Relaxed structures from a DFT study of F on S's site in free-standing monolayer 1T-ZrS2

They can include metastable forms and reference structures, such as a clean host or a free molecule. Learned potentials proposed many of the starting structures, and made any amorphous part.

A slab (FS71Zr36, charge +2, net moment 1 μB), relaxed in r2SCAN+rVV10:
108
Lattice="22.0701 0 0 -11.035 19.1132 0 0 0 19" pbc="T T F"
S 1.878 1.038 7.923
S 20.194 1.04 7.93
S 0.001 4.29 7.923
S 3.713 4.267 8.02
S 18.354 4.27 8.025
S 11.036 16.95 8.028
S 5.554 1.08 8.076
S 9.206 1.074 8.143
S 12.869 1.075 8.147
S 16.517 1.082 8.086
S 7.365 4.258 8.143
S 5.531 7.434 8.142
S -1.875 7.455 8.079
S 1.873 7.456 8.074
S -3.693 10.62 8.143
S 0.001 10.628 8.122
S 3.694 10.622 8.142
S -5.524 13.791 8.144
S -1.841 13.804 8.142
S 1.844 13.805 8.144
S 5.525 13.794 8.147
S -7.355 16.949 8.08
S -3.67 16.986 8.123
S 0.003 16.993 8.145
S 3.674 16.987 8.129
S 7.356 16.951 8.086
S 11.038 4.262 8.171
S 14.71 4.258 8.152
S 9.205 7.438 8.187
S 12.871 7.438 8.191
S 16.542 7.432 8.15
S 7.37 10.614 8.17
S 11.037 10.614 8.19
S 14.702 10.613 8.172
S 9.204 13.796 8.151
S 12.868 13.796 8.15
Zr 1.886 3.213 9.289
Zr 20.178 3.219 9.284
Zr 11.04 19.059 9.293
Zr 3.679 0.002 9.429
Zr 18.397 0.004 9.437
Zr 0.002 6.372 9.427
Zr 11.037 0.001 9.588
Zr 5.532 3.175 9.553
Zr 9.2 3.187 9.593
Zr 12.869 3.187 9.6
Zr 16.535 3.176 9.568
Zr -3.677 6.392 9.565
Zr 3.679 6.389 9.554
Zr 7.356 6.37 9.605
Zr 11.035 6.374 9.637
Zr 14.715 6.372 9.614
Zr -5.52 9.561 9.598
Zr -1.832 9.562 9.554
Zr 1.836 9.562 9.553
Zr 5.521 9.561 9.593
Zr 9.197 9.556 9.636
Zr 12.874 9.558 9.639
Zr -7.354 12.74 9.599
Zr -3.677 12.744 9.586
Zr 0.001 12.746 9.579
Zr 3.68 12.744 9.588
Zr 7.356 12.74 9.599
Zr 11.034 12.745 9.613
Zr -9.179 15.92 9.562
Zr -5.51 15.931 9.556
Zr -1.836 15.927 9.579
Zr 1.838 15.927 9.584
Zr 5.513 15.933 9.563
Zr 9.18 15.922 9.568
Zr -3.675 19.108 9.557
Zr 3.68 19.107 9.563
F 0.009 2.123 10.137
S 3.564 2.139 10.868
S 18.512 2.142 10.873
S -1.791 5.201 10.869
S 1.794 5.203 10.867
S -9.264 18.148 10.873
S 9.269 18.146 10.875
S 7.324 2.12 11.008
S 11.034 2.122 11.036
S 14.746 2.119 11.017
S 5.48 5.289 10.999
S 16.592 5.29 11.009
S 0.002 8.436 10.952
S -3.655 8.472 11.012
S 3.658 8.469 11.006
S -5.513 11.683 11.036
S -1.835 11.667 11.013
S 1.837 11.665 11.013
S 5.516 11.68 11.035
S -7.366 14.898 11.013
S -3.688 14.876 11.014
S 0 14.866 11.022
S 3.69 14.875 11.018
S 7.369 14.896 11.016
S 11.037 14.91 11.009
S -5.567 18.082 10.954
S -1.853 18.057 11.015
S 1.852 18.057 11.018
S 5.569 18.082 10.961
S 9.182 5.299 11.051
S 12.886 5.299 11.056
S 7.34 8.489 11.051
S 11.035 8.496 11.077
S 14.731 8.491 11.056
S 9.193 11.697 11.056
S 12.879 11.698 11.056

A slab (FS71Zr36, charge +1), relaxed in r2SCAN+rVV10:
108
Lattice="22.0701 0 0 -11.035 19.1132 0 0 0 19" pbc="T T F"
S 1.877 1.039 7.926
S 20.193 1.039 7.927
S 0.001 4.291 7.927
S 3.715 4.269 8.027
S 18.355 4.269 8.028
S 11.036 16.947 8.028
S 5.552 1.083 8.083
S 9.203 1.075 8.144
S 12.869 1.075 8.145
S 16.519 1.083 8.085
S -1.874 7.453 8.085
S 1.874 7.453 8.084
S -3.692 10.618 8.146
S 0 10.625 8.126
S 3.693 10.618 8.145
S -5.524 13.792 8.145
S -1.841 13.802 8.144
S 1.842 13.803 8.144
S 5.525 13.792 8.145
S -7.357 16.95 8.084
S 7.358 16.95 8.085
S -3.673 16.986 8.124
S 0.001 16.992 8.143
S 3.674 16.987 8.126
S 7.36 4.258 8.151
S 11.036 4.261 8.17
S 14.712 4.258 8.152
S 5.528 7.43 8.151
S 9.201 7.436 8.189
S 12.87 7.435 8.189
S 16.543 7.43 8.152
S 7.368 10.612 8.169
S 11.036 10.613 8.189
S 14.703 10.612 8.17
S 9.204 13.796 8.151
S 12.867 13.797 8.151
Zr 1.892 3.216 9.287
Zr 20.178 3.217 9.287
Zr 11.036 19.056 9.29
Zr 3.678 0.001 9.433
Zr 18.393 0.001 9.433
Zr 0.001 6.37 9.433
Zr 11.036 0 9.582
Zr 5.536 3.174 9.568
Zr 9.201 3.187 9.595
Zr 12.869 3.187 9.596
Zr 16.534 3.175 9.57
Zr -3.677 6.393 9.57
Zr 3.679 6.393 9.568
Zr 7.357 6.371 9.612
Zr 11.036 6.374 9.634
Zr 14.714 6.372 9.614
Zr -5.521 9.561 9.596
Zr -1.832 9.561 9.56
Zr 1.833 9.562 9.559
Zr 5.521 9.562 9.595
Zr 9.198 9.556 9.633
Zr 12.872 9.557 9.634
Zr -7.354 12.738 9.596
Zr -3.677 12.742 9.584
Zr 0 12.745 9.581
Zr 3.678 12.743 9.584
Zr 7.355 12.738 9.596
Zr 11.035 12.743 9.613
Zr -9.178 15.919 9.567
Zr -5.51 15.931 9.558
Zr -1.836 15.926 9.579
Zr 1.837 15.926 9.58
Zr 5.511 15.931 9.56
Zr 9.178 15.919 9.568
Zr -3.676 19.105 9.557
Zr 3.678 19.104 9.558
F 0.001 2.122 10.135
S 3.558 2.138 10.873
S 18.515 2.138 10.874
S -1.79 5.198 10.873
S 1.791 5.198 10.873
S -9.268 18.149 10.874
S 9.269 18.148 10.874
S 7.325 2.117 11.013
S 11.035 2.12 11.033
S 14.746 2.117 11.015
S 5.48 5.288 11.008
S 16.591 5.287 11.01
S 0.001 8.436 10.957
S -3.656 8.471 11.015
S 3.657 8.47 11.014
S -5.514 11.682 11.034
S -1.836 11.667 11.014
S 1.837 11.667 11.014
S 5.515 11.682 11.034
S -7.367 14.897 11.013
S -3.688 14.875 11.013
S 0 14.867 11.021
S 3.689 14.875 11.014
S 7.368 14.897 11.014
S 11.036 14.909 11.009
S -5.568 18.081 10.955
S -1.852 18.057 11.012
S 1.852 18.057 11.013
S 5.569 18.081 10.957
S 9.184 5.297 11.052
S 12.886 5.297 11.053
S 7.341 8.491 11.052
S 11.035 8.495 11.074
S 14.73 8.491 11.053
S 9.192 11.696 11.052
S 12.879 11.696 11.053

A slab (FS71Zr36, net moment 1 μB), relaxed in r2SCAN+rVV10:
108
Lattice="22.0701 0 0 -11.035 19.1132 0 0 0 19" pbc="T T F"
S 1.876 1.044 7.933
S 20.193 1.044 7.93
S 0 4.289 7.939
S 3.713 4.271 8.031
S 18.357 4.27 8.03
S 11.035 16.956 8.029
S 5.549 1.084 8.082
S 9.201 1.076 8.14
S 12.867 1.076 8.137
S 16.519 1.084 8.083
S 7.358 4.26 8.146
S 14.712 4.26 8.145
S 16.545 7.432 8.147
S -1.871 7.453 8.089
S 1.871 7.452 8.087
S -3.691 10.62 8.142
S -0.001 10.626 8.124
S 3.69 10.62 8.141
S -5.526 13.796 8.142
S -1.842 13.804 8.137
S 1.84 13.805 8.139
S 5.525 13.795 8.139
S 9.202 13.801 8.147
S 12.867 13.801 8.145
S -7.357 16.957 8.083
S -3.675 16.989 8.122
S 0 16.994 8.136
S 3.673 16.989 8.121
S 7.357 16.955 8.081
S 11.034 4.262 8.162
S 5.525 7.432 8.15
S 9.199 7.438 8.18
S 12.87 7.438 8.181
S 7.365 10.616 8.165
S 11.035 10.617 8.181
S 14.704 10.616 8.165
Zr 1.897 3.215 9.296
Zr 20.173 3.214 9.299
Zr 11.035 19.061 9.304
Zr 3.68 0.001 9.444
Zr 18.39 0 9.439
Zr 0.001 6.369 9.447
Zr 5.541 3.174 9.569
Zr 9.202 3.187 9.592
Zr 12.867 3.186 9.593
Zr 16.528 3.176 9.567
Zr -3.68 6.393 9.573
Zr 3.679 6.393 9.575
Zr 7.357 6.372 9.611
Zr 11.035 6.374 9.627
Zr 14.712 6.373 9.61
Zr -5.521 9.562 9.594
Zr -1.833 9.561 9.561
Zr 1.832 9.561 9.56
Zr 5.521 9.562 9.595
Zr 9.197 9.557 9.628
Zr 12.872 9.557 9.628
Zr -7.355 12.74 9.596
Zr -3.678 12.743 9.583
Zr -0.001 12.746 9.58
Zr 3.676 12.743 9.582
Zr 7.354 12.739 9.596
Zr 11.034 12.744 9.61
Zr -9.18 15.92 9.564
Zr -5.511 15.93 9.559
Zr -1.837 15.926 9.578
Zr 1.836 15.926 9.577
Zr 5.51 15.93 9.557
Zr 9.18 15.919 9.564
Zr -3.675 19.105 9.557
Zr 0 19.111 9.58
Zr 3.676 19.104 9.556
F -0.003 2.113 10.152
S 3.562 2.136 10.885
S 18.507 2.134 10.883
S -1.795 5.197 10.886
S 1.794 5.197 10.884
S -9.268 18.144 10.884
S 9.265 18.144 10.881
S 7.328 2.113 11.017
S 11.035 2.116 11.035
S 14.742 2.113 11.016
S 5.484 5.286 11.015
S 16.585 5.285 11.012
S 0 8.438 10.967
S -3.659 8.47 11.019
S 3.659 8.47 11.019
S -5.515 11.68 11.037
S -1.837 11.666 11.016
S 1.836 11.666 11.018
S 5.514 11.68 11.035
S -7.368 14.893 11.017
S -3.689 14.872 11.017
S 0 14.864 11.022
S 3.688 14.872 11.016
S 7.368 14.894 11.016
S 11.034 14.904 11.011
S -5.565 18.076 10.962
S -1.851 18.053 11.017
S 1.85 18.052 11.014
S 5.564 18.076 10.962
S 9.186 5.295 11.051
S 12.883 5.295 11.053
S 7.342 8.489 11.053
S 11.035 8.492 11.07
S 14.727 8.489 11.053
S 9.192 11.692 11.054
S 12.878 11.692 11.052

A slab (FS71Zr36, charge +1), relaxed in HSE06:
108
Lattice="22.0655 0 0 -11.0328 19.1093 0 0 0 19" pbc="T T F"
S 1.88 1.037 7.933
S 20.187 1.037 7.934
S 0 4.291 7.933
S 3.717 4.269 8.031
S 18.348 4.269 8.03
S 11.033 16.947 8.034
S 5.552 1.082 8.091
S 16.513 1.082 8.09
S -1.874 7.451 8.091
S 1.874 7.451 8.09
S 0 10.623 8.132
S -7.354 16.946 8.091
S 7.355 16.946 8.09
S -3.672 16.983 8.133
S 3.672 16.983 8.132
S 9.201 1.074 8.152
S 12.865 1.074 8.152
S 7.358 4.257 8.157
S 11.033 4.26 8.176
S 14.707 4.258 8.158
S 5.527 7.428 8.157
S 9.199 7.434 8.196
S 12.867 7.434 8.197
S 16.538 7.428 8.158
S -3.692 10.616 8.152
S 3.692 10.616 8.151
S 7.367 10.61 8.175
S 11.033 10.611 8.195
S 14.699 10.61 8.176
S -5.524 13.789 8.152
S -1.841 13.8 8.151
S 1.841 13.8 8.15
S 5.524 13.79 8.15
S 9.202 13.794 8.156
S 12.864 13.794 8.156
S 0 16.988 8.151
Zr 1.897 3.218 9.283
Zr 20.166 3.218 9.283
Zr 11.034 19.05 9.294
Zr 3.679 0 9.434
Zr 18.388 0.001 9.432
Zr 0.001 6.37 9.432
Zr 11.033 -0.001 9.583
Zr 5.537 3.173 9.567
Zr 9.2 3.186 9.595
Zr 12.865 3.186 9.596
Zr 16.526 3.174 9.566
Zr -3.679 6.394 9.567
Zr 3.68 6.393 9.567
Zr 7.356 6.37 9.613
Zr 11.033 6.373 9.634
Zr 14.71 6.371 9.614
Zr -5.521 9.56 9.595
Zr -1.832 9.56 9.558
Zr 1.832 9.56 9.557
Zr 5.521 9.56 9.595
Zr 9.196 9.554 9.633
Zr 12.869 9.555 9.634
Zr -7.353 12.735 9.595
Zr -3.677 12.74 9.583
Zr 0 12.743 9.58
Zr 3.677 12.74 9.582
Zr 7.354 12.735 9.594
Zr 11.032 12.74 9.612
Zr -9.176 15.914 9.564
Zr -5.508 15.927 9.559
Zr -1.836 15.922 9.58
Zr 1.836 15.922 9.58
Zr 5.509 15.927 9.558
Zr 9.175 15.915 9.564
Zr -3.675 19.1 9.559
Zr 3.675 19.1 9.558
F 0.002 2.116 10.128
S 3.559 2.139 10.865
S 18.506 2.139 10.864
S -1.793 5.196 10.863
S 1.793 5.196 10.864
S 0 8.435 10.948
S -9.265 18.143 10.867
S 5.566 18.076 10.949
S 9.264 18.143 10.866
S 7.324 2.117 11.007
S 11.033 2.12 11.027
S 14.742 2.117 11.006
S 5.48 5.287 11
S 9.183 5.296 11.045
S 12.882 5.296 11.046
S 16.586 5.286 11.001
S -3.656 8.469 11.006
S 3.656 8.469 11.006
S 7.339 8.49 11.045
S 14.726 8.49 11.046
S -5.514 11.68 11.026
S -1.836 11.664 11.006
S 1.837 11.664 11.006
S 5.514 11.68 11.025
S 9.189 11.695 11.044
S 12.876 11.694 11.045
S -7.366 14.894 11.005
S -3.688 14.871 11.007
S 0 14.863 11.014
S 3.688 14.871 11.006
S 7.366 14.894 11.005
S 11.033 14.907 10.999
S -5.566 18.077 10.95
S -1.851 18.052 11.007
S 1.851 18.052 11.006
S 11.033 8.494 11.067

A slab (FS71Zr36, net moment 1 μB), relaxed in HSE06:
108
Lattice="22.0655 0 0 -11.0328 19.1093 0 0 0 19" pbc="T T F"
S 1.88 1.04 7.948
S 20.189 1.038 7.937
S 0.003 4.289 7.946
S 3.715 4.269 8.036
S 18.352 4.269 8.027
S 11.033 16.955 8.037
S 5.549 1.082 8.092
S 9.2 1.074 8.15
S 12.865 1.074 8.142
S 16.515 1.081 8.088
S 14.708 4.258 8.149
S 1.873 7.45 8.091
S 16.542 7.43 8.147
S -1.869 7.452 8.094
S -3.688 10.617 8.149
S 0 10.623 8.131
S -1.84 13.801 8.145
S 5.523 13.791 8.146
S 12.865 13.798 8.149
S 7.355 16.95 8.089
S -7.352 16.953 8.096
S -3.673 16.984 8.131
S 0.001 16.989 8.148
S 3.671 16.983 8.128
S 7.358 4.257 8.155
S 11.032 4.26 8.165
S 5.525 7.43 8.157
S 9.198 7.435 8.182
S 12.868 7.436 8.186
S 3.69 10.617 8.15
S 7.365 10.613 8.168
S 11.034 10.615 8.186
S 14.701 10.614 8.167
S -5.522 13.793 8.152
S 1.841 13.801 8.15
S 9.201 13.797 8.153
Zr 1.902 3.217 9.299
Zr 20.163 3.218 9.289
Zr 11.034 19.052 9.312
Zr 18.386 0 9.437
Zr 0.002 6.369 9.446
Zr 3.681 0.001 9.451
Zr 11.032 -0.001 9.58
Zr 5.542 3.174 9.571
Zr 9.201 3.187 9.593
Zr 12.863 3.187 9.591
Zr 16.522 3.175 9.56
Zr -3.681 6.395 9.565
Zr 3.681 6.394 9.572
Zr 7.357 6.37 9.61
Zr 11.033 6.373 9.625
Zr 14.708 6.371 9.606
Zr -5.521 9.561 9.591
Zr -1.833 9.559 9.559
Zr 1.833 9.559 9.561
Zr 5.522 9.559 9.594
Zr 9.197 9.553 9.625
Zr 12.869 9.554 9.624
Zr -7.353 12.735 9.594
Zr -3.677 12.739 9.584
Zr -0.001 12.742 9.582
Zr 3.676 12.739 9.583
Zr 7.354 12.734 9.594
Zr 11.033 12.74 9.608
Zr -9.175 15.913 9.564
Zr -5.509 15.926 9.562
Zr -1.837 15.922 9.58
Zr 1.835 15.922 9.579
Zr 5.508 15.925 9.559
Zr 9.176 15.914 9.562
Zr -3.674 19.101 9.561
Zr 3.673 19.101 9.555
F -0.004 2.11 10.146
S 3.563 2.139 10.879
S 18.501 2.137 10.867
S -1.796 5.195 10.873
S 1.796 5.197 10.876
S -9.265 18.139 10.884
S 9.259 18.138 10.875
S 7.329 2.115 11.013
S 11.033 2.118 11.025
S 14.74 2.115 11.007
S 5.484 5.286 11.01
S 9.184 5.295 11.042
S 12.881 5.295 11.045
S 16.581 5.284 10.996
S -0.001 8.436 10.958
S -3.659 8.467 11.01
S 3.659 8.47 11.013
S 7.341 8.488 11.043
S 14.723 8.487 11.04
S -5.515 11.677 11.031
S -1.837 11.662 11.008
S 1.836 11.663 11.014
S 5.513 11.678 11.026
S 9.19 11.691 11.047
S 12.874 11.69 11.041
S -7.368 14.891 11.012
S -3.688 14.869 11.01
S 0 14.861 11.018
S 3.687 14.869 11.008
S 7.367 14.892 11.009
S 11.031 14.902 11
S -5.562 18.072 10.959
S -1.85 18.051 11.014
S 1.85 18.051 11.005
S 5.563 18.075 10.954
S 11.033 8.492 11.063

A slab (FS71Zr36, charge -1), relaxed in r2SCAN+rVV10:
108
Lattice="22.0701 0 0 -11.035 19.1132 0 0 0 19" pbc="T T F"
S 1.875 1.043 7.932
S 20.195 1.042 7.933
S 0 4.29 7.931
S 3.709 4.266 8.021
S 18.361 4.267 8.02
S 11.035 16.954 8.021
S 5.549 1.08 8.079
S 9.202 1.073 8.134
S 12.869 1.073 8.135
S 16.521 1.079 8.078
S 7.359 4.257 8.137
S 14.712 4.258 8.136
S 5.526 7.431 8.137
S 16.544 7.432 8.138
S -1.869 7.454 8.077
S 1.869 7.454 8.078
S -3.69 10.62 8.134
S 0 10.626 8.117
S 3.69 10.62 8.134
S -5.523 13.795 8.135
S -1.841 13.804 8.135
S 1.841 13.804 8.134
S 5.524 13.795 8.136
S 9.203 13.799 8.137
S 12.868 13.799 8.139
S -7.355 16.955 8.078
S -3.673 16.988 8.117
S 0 16.993 8.133
S 3.674 16.988 8.117
S 7.355 16.956 8.078
S 11.035 4.259 8.152
S 9.199 7.436 8.171
S 12.871 7.435 8.17
S 7.365 10.615 8.152
S 11.035 10.616 8.169
S 14.705 10.615 8.152
Zr 1.892 3.218 9.302
Zr 20.178 3.217 9.302
Zr 11.034 19.052 9.302
Zr 3.677 0.001 9.444
Zr 18.392 0.002 9.445
Zr 0 6.372 9.443
Zr 11.035 0 9.579
Zr 5.538 3.176 9.561
Zr 9.202 3.188 9.589
Zr 12.868 3.188 9.59
Zr 16.531 3.177 9.561
Zr -3.68 6.394 9.56
Zr 3.68 6.396 9.561
Zr 7.356 6.372 9.603
Zr 11.035 6.375 9.62
Zr 14.713 6.372 9.603
Zr -5.522 9.562 9.59
Zr -1.835 9.562 9.557
Zr 1.833 9.563 9.556
Zr 5.522 9.563 9.59
Zr 9.198 9.556 9.619
Zr 12.872 9.556 9.619
Zr -7.355 12.737 9.59
Zr -3.678 12.744 9.58
Zr 0 12.746 9.578
Zr 3.677 12.744 9.58
Zr 7.354 12.737 9.59
Zr 11.035 12.743 9.604
Zr -9.178 15.916 9.561
Zr -5.512 15.931 9.557
Zr -1.837 15.927 9.578
Zr 1.837 15.927 9.578
Zr 5.511 15.931 9.557
Zr 9.177 15.915 9.561
Zr -3.677 19.107 9.556
Zr 3.677 19.108 9.557
F 0 2.128 10.156
S 3.562 2.139 10.885
S 18.508 2.14 10.886
S -1.796 5.204 10.883
S 1.793 5.204 10.884
S -9.267 18.144 10.884
S 9.266 18.145 10.886
S 7.324 2.12 11.018
S 11.035 2.121 11.035
S 14.743 2.12 11.018
S 5.482 5.291 11.008
S 9.185 5.3 11.049
S 12.883 5.3 11.048
S 16.586 5.291 11.01
S -0.001 8.441 10.966
S -3.661 8.471 11.018
S 3.657 8.47 11.018
S 7.342 8.492 11.05
S 14.726 8.492 11.05
S -5.515 11.683 11.034
S -1.838 11.668 11.018
S 1.836 11.668 11.017
S 5.513 11.683 11.035
S 9.191 11.694 11.048
S 12.877 11.694 11.049
S -7.369 14.895 11.019
S -3.689 14.875 11.018
S -0.001 14.867 11.026
S 3.688 14.875 11.019
S 7.367 14.895 11.019
S 11.034 14.905 11.01
S -5.566 18.08 10.965
S -1.852 18.057 11.016
S 1.85 18.058 11.018
S 5.564 18.08 10.965
S 11.034 8.495 11.069

A slab (FS71Zr36, charge -2, net moment 1 μB), relaxed in r2SCAN+rVV10:
108
Lattice="22.0701 0 0 -11.035 19.1132 0 0 0 19" pbc="T T F"
S 1.873 1.045 7.932
S 20.194 1.043 7.93
S 0 4.286 7.934
S 3.708 4.266 8.018
S 18.364 4.264 8.018
S 11.034 16.959 8.018
S 5.549 1.077 8.072
S 9.203 1.073 8.131
S 12.868 1.073 8.132
S 16.52 1.078 8.074
S 7.36 4.258 8.129
S 11.036 4.259 8.147
S 14.711 4.258 8.13
S 5.527 7.433 8.129
S 16.544 7.432 8.13
S -1.868 7.453 8.07
S 1.867 7.454 8.071
S -3.691 10.62 8.128
S 0 10.628 8.113
S 3.69 10.621 8.129
S 7.366 10.616 8.149
S 14.704 10.615 8.149
S -5.524 13.795 8.13
S -1.841 13.806 8.131
S 1.841 13.806 8.132
S 5.524 13.796 8.132
S 9.202 13.799 8.133
S 12.868 13.799 8.132
S -7.355 16.957 8.072
S -3.672 16.987 8.115
S 0.001 16.992 8.133
S 3.673 16.988 8.118
S 7.354 16.956 8.074
S 9.2 7.438 8.164
S 12.872 7.437 8.165
S 11.035 10.617 8.166
Zr 1.894 3.219 9.308
Zr 20.179 3.216 9.31
Zr 11.034 19.057 9.305
Zr 3.678 0 9.447
Zr 18.392 0.002 9.448
Zr -0.001 6.374 9.447
Zr 11.036 0 9.582
Zr 5.54 3.176 9.556
Zr 9.203 3.189 9.586
Zr 12.868 3.188 9.589
Zr 16.531 3.179 9.556
Zr -3.681 6.394 9.556
Zr 3.681 6.397 9.556
Zr 7.357 6.373 9.599
Zr 11.036 6.376 9.617
Zr 14.714 6.373 9.6
Zr -5.521 9.563 9.588
Zr -1.835 9.561 9.553
Zr 1.834 9.563 9.552
Zr 5.522 9.563 9.587
Zr 9.198 9.557 9.618
Zr 12.873 9.557 9.619
Zr -7.354 12.738 9.59
Zr -3.677 12.744 9.579
Zr 0 12.746 9.579
Zr 3.676 12.746 9.58
Zr 7.354 12.738 9.591
Zr 11.035 12.744 9.603
Zr -9.178 15.916 9.557
Zr -5.513 15.931 9.555
Zr -1.837 15.928 9.58
Zr 1.837 15.928 9.582
Zr 5.512 15.932 9.557
Zr 9.178 15.917 9.557
Zr -3.676 19.108 9.555
Zr 3.678 19.109 9.558
F -0.004 2.121 10.164
S 3.567 2.141 10.89
S 18.504 2.14 10.891
S -1.795 5.206 10.89
S 1.797 5.207 10.89
S -9.267 18.146 10.889
S 9.266 18.145 10.889
S 7.326 2.122 11.018
S 11.035 2.123 11.038
S 14.744 2.123 11.019
S 5.484 5.292 11.008
S 9.185 5.301 11.049
S 16.587 5.292 11.011
S -0.001 8.444 10.968
S -3.659 8.471 11.018
S 3.659 8.471 11.017
S -5.513 11.683 11.038
S -1.837 11.667 11.021
S 1.837 11.667 11.021
S 5.514 11.683 11.038
S -7.369 14.897 11.019
S -3.69 14.876 11.022
S -0.001 14.867 11.03
S 3.689 14.875 11.024
S 7.37 14.896 11.02
S 11.036 14.908 11.013
S -5.564 18.079 10.969
S -1.853 18.058 11.023
S 1.852 18.058 11.025
S 5.563 18.08 10.971
S 12.884 5.301 11.05
S 7.343 8.492 11.05
S 11.035 8.496 11.07
S 14.728 8.492 11.051
S 9.192 11.695 11.052
S 12.878 11.695 11.053

A slab (FS71Zr36, charge +1), relaxed in rev-vdW-DF2:
108
Lattice="21.9866 0 0 -10.9933 19.041 0 0 0 19" pbc="T T F"
S 1.871 1.035 7.906
S 20.115 1.035 7.907
S 0 4.276 7.908
S 3.708 4.257 8.011
S 18.278 4.257 8.012
S 10.993 16.875 8.012
S 5.534 1.083 8.064
S 9.168 1.073 8.127
S 12.819 1.074 8.128
S 16.452 1.083 8.066
S 7.333 4.244 8.139
S 14.654 4.244 8.141
S -1.873 7.427 8.066
S 1.872 7.427 8.065
S 5.51 7.402 8.139
S 16.477 7.402 8.141
S -3.681 10.577 8.129
S 0 10.585 8.106
S 3.681 10.578 8.128
S -5.506 13.737 8.128
S -1.835 13.75 8.123
S 5.506 13.738 8.128
S 9.17 13.741 8.139
S 12.817 13.741 8.139
S 1.835 13.75 8.124
S -7.331 16.88 8.065
S -3.659 16.922 8.104
S 0 16.928 8.122
S 3.659 16.922 8.105
S 7.331 16.88 8.066
S 10.994 4.248 8.158
S 9.167 7.408 8.182
S 12.82 7.408 8.183
S 7.343 10.57 8.158
S 10.994 10.571 8.182
S 14.644 10.57 8.159
Zr 1.891 3.208 9.281
Zr 20.094 3.208 9.281
Zr 10.994 18.976 9.284
Zr 3.664 0.001 9.417
Zr 18.323 0.001 9.418
Zr 0.001 6.346 9.417
Zr 10.994 -0.001 9.575
Zr 5.518 3.161 9.568
Zr 9.168 3.175 9.594
Zr 12.819 3.174 9.596
Zr 16.467 3.162 9.57
Zr 7.329 6.347 9.617
Zr 14.657 6.348 9.619
Zr -3.665 6.371 9.571
Zr 3.666 6.371 9.569
Zr 10.993 6.35 9.641
Zr -5.501 9.526 9.595
Zr -1.825 9.526 9.553
Zr 1.825 9.526 9.552
Zr 5.501 9.526 9.595
Zr 9.164 9.519 9.64
Zr 12.823 9.52 9.641
Zr -7.326 12.689 9.596
Zr -3.663 12.694 9.578
Zr 0 12.697 9.573
Zr 3.663 12.694 9.578
Zr 7.327 12.689 9.595
Zr 10.993 12.694 9.617
Zr -9.142 15.856 9.567
Zr -5.488 15.871 9.551
Zr -1.829 15.866 9.571
Zr 1.829 15.866 9.572
Zr 5.488 15.871 9.553
Zr 9.141 15.856 9.568
Zr -3.662 19.031 9.55
Zr 3.664 19.031 9.552
F 0.001 2.114 10.148
S 3.544 2.128 10.878
S 18.443 2.128 10.879
S -1.783 5.18 10.879
S 1.783 5.18 10.878
S -9.231 18.08 10.879
S 9.231 18.08 10.879
S 7.298 2.106 11.023
S 10.993 2.109 11.044
S 14.688 2.106 11.025
S 5.459 5.267 11.021
S 16.528 5.267 11.023
S -3.641 8.441 11.025
S 0 8.402 10.96
S 3.641 8.441 11.024
S -5.491 11.639 11.045
S -1.829 11.624 11.02
S 1.829 11.623 11.02
S 5.491 11.639 11.044
S -7.336 14.841 11.024
S -3.674 14.82 11.019
S 0 14.81 11.025
S 3.674 14.819 11.019
S 7.336 14.841 11.024
S 10.994 14.853 11.022
S -5.549 18.014 10.959
S -1.845 17.987 11.018
S 1.845 17.987 11.018
S 5.549 18.013 10.96
S 9.149 5.274 11.068
S 12.837 5.274 11.069
S 7.311 8.46 11.068
S 10.993 8.463 11.094
S 14.676 8.46 11.07
S 9.155 11.653 11.069
S 12.832 11.653 11.069
